Relaxed structures: Ti6Al2N

In Ti6Al2N, every Al atom was replaced by Ga or In. Each began in the structure of Ti6Al2N, and the atoms and the lattice relaxed within its symmetry.

Ti6Al2N (P-3m1), relaxed in vdW-DF2 (VASP):
{"group": "P-3m1", "cell": {"a": 5.859, "c": 4.771}, "sites": [["Al", "2d", "1/3", "2/3", 0.7555], ["N", "1a", 0, 0, 0], ["Ti", "6i", 0.1687, 0.3375, 0.2595]]}

Ti6Al2N (P-3m1), relaxed in r2SCAN+D3(BJ)-ATM (our DFT code):
{"group": "P-3m1", "cell": {"a": 5.758, "c": 4.68}, "sites": [["Al", "2d", "1/3", "2/3", 0.754], ["N", "1a", 0, 0, 0], ["Ti", "6i", 0.1683, 0.3366, 0.2564]]}

Ti6Al2N (P-3m1), relaxed in HSE12s (our DFT code):
{"group": "P-3m1", "cell": {"a": 5.76, "c": 4.669}, "sites": [["Al", "2d", "1/3", "2/3", 0.7516], ["N", "1a", 0, 0, 0], ["Ti", "6i", 0.1675, 0.3349, 0.2561]]}

Ti6Al2N (P-3m1), relaxed in LDA (CP2K):
{"group": "P-3m1", "cell": {"a": 5.671, "c": 4.618}, "sites": [["Al", "2d", "1/3", "2/3", 0.7572], ["N", "1a", 0, 0, 0], ["Ti", "6i", 0.1684, 0.3368, 0.2579]]}

Ti6Ga2N (P-3m1), relaxed in PBEsol (our DFT code):
{"group": "P-3m1", "cell": {"a": 5.679, "c": 4.64}, "sites": [["Ga", "2d", "1/3", "2/3", 0.7546], ["N", "1a", 0, 0, 0], ["Ti", "6i", 0.1691, 0.3382, 0.2569]]}

Ti6Ga2N (P-3m1), relaxed in vdW-DF2 (VASP):
{"group": "P-3m1", "cell": {"a": 5.836, "c": 4.78}, "sites": [["Ga", "2d", "1/3", "2/3", 0.7552], ["N", "1a", 0, 0, 0], ["Ti", "6i", 0.1688, 0.3375, 0.2608]]}

Ti6Ga2N (P-3m1), relaxed in r2SCAN+D3(BJ)-ATM (our DFT code):
{"group": "P-3m1", "cell": {"a": 5.701, "c": 4.661}, "sites": [["Ga", "2d", "1/3", "2/3", 0.7537], ["N", "1a", 0, 0, 0], ["Ti", "6i", 0.1693, 0.3386, 0.2577]]}

Ti6Ga2N (P-3m1), relaxed in HSE12s (our DFT code):
{"group": "P-3m1", "cell": {"a": 5.714, "c": 4.66}, "sites": [["Ga", "2d", "1/3", "2/3", 0.7527], ["N", "1a", 0, 0, 0], ["Ti", "6i", 0.1683, 0.3365, 0.2576]]}

Ti6Ga2N (P-3m1), relaxed in HSE06 (our DFT code):
{"group": "P-3m1", "cell": {"a": 5.714, "c": 4.664}, "sites": [["Ga", "2d", "1/3", "2/3", 0.7536], ["N", "1a", 0, 0, 0], ["Ti", "6i", 0.1687, 0.3374, 0.2581]]}

Ti6Ga2N (P-3m1), relaxed in LDA (CP2K):
{"group": "P-3m1", "cell": {"a": 5.622, "c": 4.596}, "sites": [["Ga", "2d", "1/3", "2/3", 0.7555], ["N", "1a", 0, 0, 0], ["Ti", "6i", 0.1693, 0.3386, 0.2581]]}

Ti6In2N (P-3m1), relaxed in vdW-DF2 (VASP):
{"group": "P-3m1", "cell": {"a": 6.057, "c": 4.892}, "sites": [["In", "2d", "1/3", "2/3", 0.7564], ["N", "1a", 0, 0, 0], ["Ti", "6i", 0.1627, 0.3253, 0.2603]]}

Ti6In2N (P-3m1), relaxed in HSE12s (our DFT code):
{"group": "P-3m1", "cell": {"a": 5.923, "c": 4.759}, "sites": [["In", "2d", "1/3", "2/3", 0.754], ["N", "1a", 0, 0, 0], ["Ti", "6i", 0.1621, 0.3243, 0.2579]]}

Ti6In2N (P-3m1), relaxed in LDA (CP2K):
{"group": "P-3m1", "cell": {"a": 5.82, "c": 4.714}, "sites": [["In", "2d", "1/3", "2/3", 0.7547], ["N", "1a", 0, 0, 0], ["Ti", "6i", 0.1636, 0.3273, 0.2565]]}

Ti6In2N (P-3m1), held on the lattice of Ti6Al2N, relaxed in r2SCAN (our DFT code):
{"group": "P-3m1", "cell": {"a": 5.782, "c": 4.697}, "sites": [["In", "2d", "1/3", "2/3", 0.7562], ["N", "1a", 0, 0, 0], ["Ti", "6i", 0.1653, 0.3306, 0.2587]]}

Ti6In2N (P-3m1), held on the lattice of Ti6Al2N, relaxed in PBEsol (our DFT code):
{"group": "P-3m1", "cell": {"a": 5.737, "c": 4.662}, "sites": [["In", "2d", "1/3", "2/3", 0.7567], ["N", "1a", 0, 0, 0], ["Ti", "6i", 0.1654, 0.3309, 0.2582]]}

Ti6In2N (P-3m1), held on the lattice of Ti6Al2N, relaxed in vdW-DF2 (VASP):
{"group": "P-3m1", "cell": {"a": 5.859, "c": 4.771}, "sites": [["In", "2d", "1/3", "2/3", 0.7601], ["N", "1a", 0, 0, 0], ["Ti", "6i", 0.1654, 0.3308, 0.2627]]}

Ti6In2N (P-3m1), held on the lattice of Ti6Al2N, relaxed in r2SCAN+D3(BJ)-ATM (our DFT code):
{"group": "P-3m1", "cell": {"a": 5.758, "c": 4.68}, "sites": [["In", "2d", "1/3", "2/3", 0.7566], ["N", "1a", 0, 0, 0], ["Ti", "6i", 0.1656, 0.3313, 0.259]]}

Ti6In2N (P-3m1), held on the lattice of Ti6Al2N, relaxed in HSE12s (our DFT code):
{"group": "P-3m1", "cell": {"a": 5.76, "c": 4.669}, "sites": [["In", "2d", "1/3", "2/3", 0.7563], ["N", "1a", 0, 0, 0], ["Ti", "6i", 0.1647, 0.3294, 0.2592]]}

Ti6In2N (P-3m1), held on the lattice of Ti6Al2N, relaxed in HSE06 (our DFT code):
{"group": "P-3m1", "cell": {"a": 5.763, "c": 4.676}, "sites": [["In", "2d", "1/3", "2/3", 0.7565], ["N", "1a", 0, 0, 0], ["Ti", "6i", 0.1651, 0.3302, 0.2593]]}

Ti6In2N (P-3m1), held on the lattice of Ti6Al2N, relaxed in LDA (CP2K):
{"group": "P-3m1", "cell": {"a": 5.671, "c": 4.618}, "sites": [["In", "2d", "1/3", "2/3", 0.7585], ["N", "1a", 0, 0, 0], ["Ti", "6i", 0.1657, 0.3314, 0.2596]]}
